Relaxed structures: Zr5Si3 on ZnTe(110)

The contact is strained to fit the semiconductor's face, in one or more orientations, and the learned potential PET-MAD chose the terminations. DFT then relaxed each cell, with the semiconductor's middle held.

A periodic cell with two interfaces (Si24Te43Zn40Zr46), relaxed in r2SCAN:
153
Lattice="4.3237 6.1147 0 -8.6474 6.1147 0 3.979 -1.5753 46.2543" pbc="T T T"
Zn -4.324 6.115 1.081
Zn 0 6.115 1.081
Zn 4.324 6.115 1.081
Te -6.486 7.643 1.081
Te -2.162 7.643 1.081
Te 2.162 7.643 1.081
Zn -2.162 3.057 3.243
Zn 2.162 3.057 3.243
Te -4.324 4.586 3.243
Te 0 4.586 3.243
Zn -2.162 9.172 3.243
Te -4.324 10.701 3.243
Zn -4.324 6.115 5.405
Zn 0 6.115 5.405
Zn 4.324 6.115 5.405
Te -6.486 7.643 5.405
Te -2.162 7.643 5.405
Te 2.162 7.643 5.405
Te -0.014 4.541 7.529
Te -4.301 10.621 7.513
Zn -2.185 2.973 7.619
Zn 2.153 3.024 7.593
Te -4.255 4.653 7.644
Zn -2.042 9.164 7.567
Zn -0.077 0.308 9.221
Zn -0.651 5.767 9.725
Zn -4.185 6.43 9.653
Te 2.141 1.523 9.769
Te 2.07 7.614 9.815
Te -2.101 7.957 9.873
Zn -0.881 3.411 11.05
Zn 1.329 2.985 11.93
Zn -1.643 5.585 11.965
Te -4.121 5.997 12.606
Te 3.584 4.102 12.792
Te 0.546 6.326 13.199
Te 1.467 1.012 14.251
Te -1.623 3.355 14.284
Te -1.877 8.995 14.265
Zr 1.313 4.005 14.799
Zr -2.034 6.181 14.898
Zr -4.556 8.082 14.886
Zr -5.006 5.183 15.249
Zr 4.51 4.916 15.427
Zr 0.611 7.89 15.569
Zn -0.707 1.619 16.215
Si 3.491 3.257 17.213
Si -3.767 6.559 17.158
Zr 1.98 0.96 17.304
Zr -2.296 4.056 17.307
Si -0.724 6.323 17.254
Zr -2.21 8.85 17.286
Si 0.568 3.473 17.37
Zr 2.088 5.746 17.406
Zr -4.946 4.923 19.041
Zr 4.713 4.839 19.085
Zr 0.4 7.914 19.119
Zr -0.628 1.86 19.176
Zr -0.128 4.882 19.641
Zr -2.282 6.423 19.598
Zr -4.433 7.943 19.578
Zr 2.053 3.338 19.668
Si 1.814 0.679 20.069
Si -2.543 3.778 20.074
Si 2.288 6 20.125
Si -2.024 9.082 20.067
Si 3.969 3.764 21.635
Si -4.183 6.009 21.61
Si -0.359 6.822 21.631
Si 0.136 2.95 21.668
Zr 4.22 6.412 22.094
Zr 2.048 7.953 22.101
Zr -0.12 9.476 22.087
Zr -2.267 10.998 22.094
Zr 2.571 1.791 22.599
Zr -1.762 4.86 22.601
Zr 1.537 4.914 22.612
Zr -2.788 7.978 22.593
Si 1.425 0.181 24.439
Si -2.924 3.249 24.437
Zr -4.368 5.763 24.444
Si 2.694 6.523 24.422
Zr -0.185 7.071 24.436
Si -1.645 9.593 24.446
Zr -0.05 2.69 24.453
Zr 4.142 4.005 24.466
Zr 1.514 4.874 26.177
Zr 2.564 1.815 26.274
Zr -1.77 4.855 26.267
Zr -2.799 7.959 26.258
Zr 2.061 7.921 26.73
Zr 6.357 4.89 26.788
Zr 4.222 6.411 26.781
Zr -0.121 9.475 26.817
Si -0.322 6.798 27.239
Si 0.144 2.973 27.296
Si -4.241 6.033 27.266
Si 3.938 3.761 27.362
Si 2.272 5.921 28.546
Si -2.45 3.653 28.714
Si -2.097 9.074 28.743
Si 1.825 0.724 28.776
Zr -2.277 6.332 29.095
Zr 4.24 1.802 29.445
Zr -0.105 4.901 29.475
Zr 2.038 3.366 29.57
Zr -0.61 1.789 29.653
Zr 0.346 7.892 29.731
Zr -4.957 4.883 29.772
Zr 4.669 4.892 29.815
Zn -2.377 4.215 31.17
Te 2.144 6.077 31.232
Zn 2.168 0.504 31.486
Zn -3.2 6.679 31.801
Te 3.991 3.011 32.117
Te -0.053 3.249 32.076
Te -0.263 9.294 32.212
Te 1.815 0.018 34.245
Te -2.507 6.107 34.342
Zn -4.684 4.625 34.512
Zn -0.265 4.683 34.469
Zn 3.965 4.656 34.474
Te 1.853 6.187 34.458
Zn 1.809 1.475 36.459
Te -0.338 3.028 36.526
Te 3.977 3.004 36.52
Zn -2.514 7.62 36.522
Zn 1.831 7.624 36.623
Te -0.349 9.126 36.572
Te 1.812 -0.024 38.665
Zn -0.34 4.543 38.688
Zn 3.993 4.536 38.683
Zn -4.681 4.562 38.705
Te -2.504 6.073 38.68
Te 1.827 6.058 38.733
Zn 1.817 1.482 40.85
Te -0.345 3.011 40.85
Te 3.979 3.011 40.85
Zn -2.507 7.597 40.85
Zn 1.817 7.597 40.85
Te -0.345 9.125 40.85
Te 1.817 -0.047 43.011
Zn -4.668 4.539 43.011
Zn -0.345 4.539 43.011
Zn 3.979 4.539 43.011
Te -2.507 6.068 43.011
Te 1.817 6.068 43.011
Zn 1.817 1.482 45.173
Te -0.345 3.011 45.173
Te 3.979 3.011 45.173
Zn -2.507 7.597 45.173
Zn 1.817 7.597 45.173
Te -0.345 9.125 45.173
